Relaxed surfaces of GaSnTaO6 (P42nm)

Miller indices refer to the conventional cell with roughly a = 4.7 Å, c = 9.2 Å. A slab's termination, or an adsorbate's site, needn't be the most stable one. Unless it was free, the lattice is the bulk crystal's, which may come from another functional.

A (110) slab (8 Ga, 48 O, 8 Sn and 8 Ta atoms), relaxed in r2SCAN:
72
Lattice="6.6174 0 0 0 9.2421 0 0 0 27.4702" pbc="T T F"
O 0 0.054 7.339
O 0 3.041 7.365
O 0 6.104 7.404
Ta 0 1.55 8.431
Ga 0 4.607 8.447
O 2.057 1.483 8.627
O 4.56 1.483 8.627
O 2.062 4.674 8.601
O 4.555 4.674 8.601
Sn 0 7.673 8.557
O 2.105 7.702 8.647
O 4.513 7.702 8.647
Sn 3.309 3.061 8.92
Ga 3.309 0.012 8.987
Ta 3.309 6.186 8.966
O 0 3.114 9.886
O 0 0.013 9.96
O 0 6.17 10.068
O 3.309 6.146 10.799
O 3.309 0.034 10.859
O 3.309 3.1 10.908
Ga 0 0.014 11.857
Sn 0 3.075 11.885
O 1.328 1.505 12.018
O 5.289 1.505 12.018
Ta 0 6.164 11.954
O 1.334 4.682 12.061
O 5.283 4.682 12.061
O 1.272 7.697 12.091
O 5.345 7.697 12.091
Ta 3.309 1.552 12.227
Ga 3.309 4.602 12.242
Sn 3.309 7.717 12.24
O 3.309 6.103 13.426
O 3.309 0.096 13.506
O 3.309 3.056 13.462
O 0 0.096 13.965
O 0 3.056 14.008
O 0 6.103 14.044
Ta 0 1.552 15.243
Ga 0 4.602 15.229
Sn 0 7.717 15.23
O 1.974 4.682 15.409
O 4.643 4.682 15.409
O 2.037 7.697 15.379
O 4.581 7.697 15.379
O 1.981 1.505 15.452
O 4.637 1.505 15.452
Ta 3.309 6.164 15.516
Ga 3.309 0.014 15.613
Sn 3.309 3.075 15.585
O 0 0.034 16.611
O 0 3.1 16.562
O 0 6.146 16.671
O 3.309 6.17 17.402
O 3.309 0.013 17.51
O 3.309 3.114 17.584
Ga 0 0.012 18.483
Ta 0 6.186 18.504
Sn 0 3.061 18.55
O 1.251 1.483 18.843
O 5.366 1.483 18.843
O 1.204 7.702 18.823
O 5.413 7.702 18.823
O 1.246 4.674 18.869
O 5.371 4.674 18.869
Sn 3.309 7.673 18.914
Ta 3.309 1.55 19.039
Ga 3.309 4.607 19.023
O 3.309 0.054 20.131
O 3.309 3.041 20.106
O 3.309 6.104 20.066

A (100) slab (6 Ga, 36 O, 6 Sn and 6 Ta atoms), relaxed in r2SCAN:
54
Lattice="4.6792 0 0 0 9.2421 0 0 0 28.4677" pbc="T T F"
O 0.591 1.489 7.336
O 0.628 4.708 7.345
O 0.744 7.694 7.443
Ga 0.147 0.026 8.384
Sn 0.023 3.051 8.375
Ta 0.204 6.211 8.389
O 3.625 4.645 9.195
O 3.681 7.706 9.156
O 3.652 1.491 9.29
O 1.386 0.051 9.85
O 1.428 6.125 9.8
O 1.416 3.069 9.866
Ta 2.356 1.553 10.728
Ga 2.425 4.605 10.709
Sn 2.428 7.713 10.729
O 3.28 3.069 11.619
O 3.334 6.108 11.609
O 3.324 0.073 11.663
O 0.996 4.678 12.12
O 0.965 1.496 12.176
O 0.952 7.686 12.159
Ga 0.044 0.013 13.067
Sn 0.049 3.073 13.074
Ta 0.062 6.157 13.05
O 3.827 7.696 13.929
O 3.787 1.501 14.007
O 3.784 4.679 13.981
O 1.444 0.058 14.487
O 1.488 3.075 14.539
O 1.448 6.122 14.461
Ta 2.401 1.536 15.418
Ga 2.384 4.634 15.401
Sn 2.388 7.694 15.394
O 3.336 0.057 16.348
O 3.292 3.065 16.308
O 3.305 6.117 16.291
O 0.985 4.694 16.804
O 0.94 7.69 16.849
O 0.995 1.487 16.859
Sn 0.088 3.092 17.739
Ta 0.016 6.174 17.739
Ga 0.086 9.226 17.759
O 3.726 4.672 18.618
O 3.756 7.69 18.602
O 3.768 1.503 18.668
O 1.312 6.112 19.177
O 1.285 0.023 19.273
O 1.342 3.085 19.312
Ta 2.543 1.59 20.078
Ga 2.487 4.647 20.084
Sn 2.363 7.672 20.092
O 3.083 3.073 21.024
O 2.967 0.087 21.123
O 2.931 6.11 21.132
